Relaxed structures from a DFT study of RuB (P-6m2)

They can include metastable forms and reference structures, such as a clean host or a free molecule. Learned potentials proposed many of the starting structures, and made any amorphous part.

A crystal (1 B and 1 Ru atoms), relaxed in rev-vdW-DF2:
2
Lattice="2.8601 0 0 -1.4301 2.477 0 0 0 2.8538" pbc="T T T"
Ru 0 1.651 0
B 0 0 1.427
